Relaxed surfaces of Na3Sn4S8 (C2/m)

Miller indices refer to the conventional cell with roughly a = 13.2 Å, b = 7.6 Å, c = 7.1 Å, beta = 108.0°. A slab's termination, or an adsorbate's site, needn't be the most stable one. Unless it was free, the lattice is the bulk crystal's, which may come from another functional.

A (100) slab with H added as an adsorbate (1 H, 6 Na, 16 S and 8 Sn atoms), relaxed in RPBE with the first 21 atoms held:
31
Lattice="7.3589 0 0 0 7.8146 0 0 0 28.0638" pbc="T T F"
Sn 0.439 0 6.5
Na 5.186 3.908 7.702
S 6.804 1.81 8.033
S 6.804 6.005 8.034
S 2.619 0 8.063
S 2.54 3.907 8.122
Na 5.217 0 9.471
Sn 1.538 1.973 9.471
Sn 1.538 5.842 9.471
S 0.461 0 11.253
S 3.707 1.898 11.33
S 0.559 3.907 11.264
S 3.707 5.917 11.33
Sn 2.597 0 12.769
Na 6.288 1.954 12.782
Sn 2.62 3.907 12.795
Na 6.288 5.861 12.782
S 1.51 2.01 14.234
S 1.51 5.805 14.234
S 4.658 0 14.3
S 4.756 3.907 14.311
Sn 3.587 1.909 16.005
Na 7.304 3.853 16.046
Sn 3.591 5.93 16.236
S 2.492 0.17 17.482
S 5.665 2.163 17.489
S 2.396 3.736 17.495
Na 7.177 7.738 17.984
S 5.674 5.572 19.047
Sn 4.244 3.303 19.322
H 4.7 6.392 19.505

A (100) slab with OH added as an adsorbate (1 H, 6 Na, 1 O, 16 S and 8 Sn atoms), relaxed in RPBE with the first 21 atoms held:
32
Lattice="7.3589 0 0 0 7.8146 0 0 0 28.0638" pbc="T T F"
Sn 0.439 0 6.5
Na 5.186 3.908 7.702
S 6.804 1.81 8.033
S 6.804 6.005 8.034
S 2.619 0 8.063
S 2.54 3.907 8.122
Na 5.217 0 9.471
Sn 1.538 1.973 9.471
Sn 1.538 5.842 9.471
S 0.461 0 11.253
S 3.707 1.898 11.33
S 0.559 3.907 11.264
S 3.707 5.917 11.33
Sn 2.597 0 12.769
Na 6.288 1.954 12.782
Sn 2.62 3.907 12.795
Na 6.288 5.861 12.782
S 1.51 2.01 14.234
S 1.51 5.805 14.234
S 4.658 0 14.3
S 4.756 3.907 14.311
Sn 3.579 1.863 16.02
Na 0.038 4.054 16.125
Sn 3.801 5.801 16.233
S 5.782 1.961 17.092
S 2.575 3.843 17.294
S 2.541 7.748 17.271
S 5.827 5.71 17.691
Na 7.353 0.304 18.591
Sn 5.303 3.401 19.179
O 7.163 2.41 19.709
H 0.232 2.786 20.495

A (100) slab with OH added as an adsorbate (1 H, 6 Na, 1 O, 16 S and 8 Sn atoms), relaxed in RPBE with the first 21 atoms held:
32
Lattice="7.3589 0 0 0 7.8146 0 0 0 28.0638" pbc="T T F"
Sn 0.439 0 6.5
Na 5.186 3.908 7.702
S 6.804 1.81 8.033
S 6.804 6.005 8.034
S 2.619 0 8.063
S 2.54 3.907 8.122
Na 5.217 0 9.471
Sn 1.538 1.973 9.471
Sn 1.538 5.842 9.471
S 0.461 0 11.253
S 3.707 1.898 11.33
S 0.559 3.907 11.264
S 3.707 5.917 11.33
Sn 2.597 0 12.769
Na 6.288 1.954 12.782
Sn 2.62 3.907 12.795
Na 6.288 5.861 12.782
S 1.51 2.01 14.234
S 1.51 5.805 14.234
S 4.658 0 14.3
S 4.756 3.907 14.311
Na 7.321 3.907 16.037
Sn 3.66 1.939 16.11
Sn 3.66 5.876 16.11
S 2.498 3.907 17.236
S 2.519 0 17.265
S 5.762 2.052 17.395
S 5.762 5.762 17.395
Na 7.281 0 18.315
H 0.611 3.911 19.183
Sn 5.301 3.907 19.298
O 7.288 3.906 19.875

A (100) slab with OH added as an adsorbate (1 H, 6 Na, 1 O, 16 S and 8 Sn atoms), relaxed in RPBE with the first 21 atoms held:
32
Lattice="7.3589 0 0 0 7.8146 0 0 0 28.0638" pbc="T T F"
Sn 0.439 0 6.5
Na 5.186 3.908 7.702
S 6.804 1.81 8.033
S 6.804 6.005 8.034
S 2.619 0 8.063
S 2.54 3.907 8.122
Na 5.217 0 9.471
Sn 1.538 1.973 9.471
Sn 1.538 5.842 9.471
S 0.461 0 11.253
S 3.707 1.898 11.33
S 0.559 3.907 11.264
S 3.707 5.917 11.33
Sn 2.597 0 12.769
Na 6.288 1.954 12.782
Sn 2.62 3.907 12.795
Na 6.288 5.861 12.782
S 1.51 2.01 14.234
S 1.51 5.805 14.234
S 4.658 0 14.3
S 4.756 3.907 14.311
Sn 3.954 5.87 15.772
Na 0.241 3.848 16.222
Na 0.103 0.284 16.309
S 6 5.895 17.224
S 2.573 7.338 17.493
S 2.859 3.842 17.728
Sn 3.755 1.543 18.146
S 6.102 2.133 18.188
Sn 5.051 4.458 19.178
O 3.509 1.538 20.155
H 2.591 1.33 20.401

A (100) slab with OH added as an adsorbate (1 H, 6 Na, 1 O, 16 S and 8 Sn atoms), relaxed in RPBE with the first 21 atoms held:
32
Lattice="7.3589 0 0 0 7.8146 0 0 0 28.0638" pbc="T T F"
Sn 0.439 0 6.5
Na 5.186 3.908 7.702
S 6.804 1.81 8.033
S 6.804 6.005 8.034
S 2.619 0 8.063
S 2.54 3.907 8.122
Na 5.217 0 9.471
Sn 1.538 1.973 9.471
Sn 1.538 5.842 9.471
S 0.461 0 11.253
S 3.707 1.898 11.33
S 0.559 3.907 11.264
S 3.707 5.917 11.33
Sn 2.597 0 12.769
Na 6.288 1.954 12.782
Sn 2.62 3.907 12.795
Na 6.288 5.861 12.782
S 1.51 2.01 14.234
S 1.51 5.805 14.234
S 4.658 0 14.3
S 4.756 3.907 14.311
H 5.38 1.447 15.838
Sn 3.95 5.845 15.845
Na 7.336 3.55 16.311
Na 0.14 0.051 16.75
O 5.754 1.721 16.711
S 5.917 5.659 17.423
S 2.73 3.936 17.553
S 2.785 7.612 17.663
Sn 4.081 1.845 17.932
Sn 4.319 5.012 19.472
S 5.095 2.524 19.973

A (100) slab (6 Na, 16 S and 8 Sn atoms), relaxed in RPBE with the first 21 atoms held:
30
Lattice="7.3589 0 0 0 7.8146 0 0 0 28.0638" pbc="T T F"
Sn 0.439 0 6.5
Na 5.186 3.908 7.702
S 6.804 1.81 8.033
S 6.804 6.005 8.034
S 2.619 0 8.063
S 2.54 3.907 8.122
Na 5.217 0 9.471
Sn 1.538 1.973 9.471
Sn 1.538 5.842 9.471
S 0.461 0 11.253
S 3.707 1.898 11.33
S 0.559 3.907 11.264
S 3.707 5.917 11.33
Sn 2.597 0 12.769
Na 6.288 1.954 12.782
Sn 2.62 3.907 12.795
Na 6.288 5.861 12.782
S 1.51 2.01 14.234
S 1.51 5.805 14.234
S 4.658 0 14.3
S 4.756 3.907 14.311
Sn 3.65 1.892 16.028
Sn 3.651 5.916 16.023
Na 7.338 3.908 16.096
S 2.58 3.904 17.421
S 2.628 7.813 17.391
S 5.73 2.085 17.484
S 5.732 5.729 17.484
Na 7.347 0.002 17.876
Sn 4.725 3.909 19.001
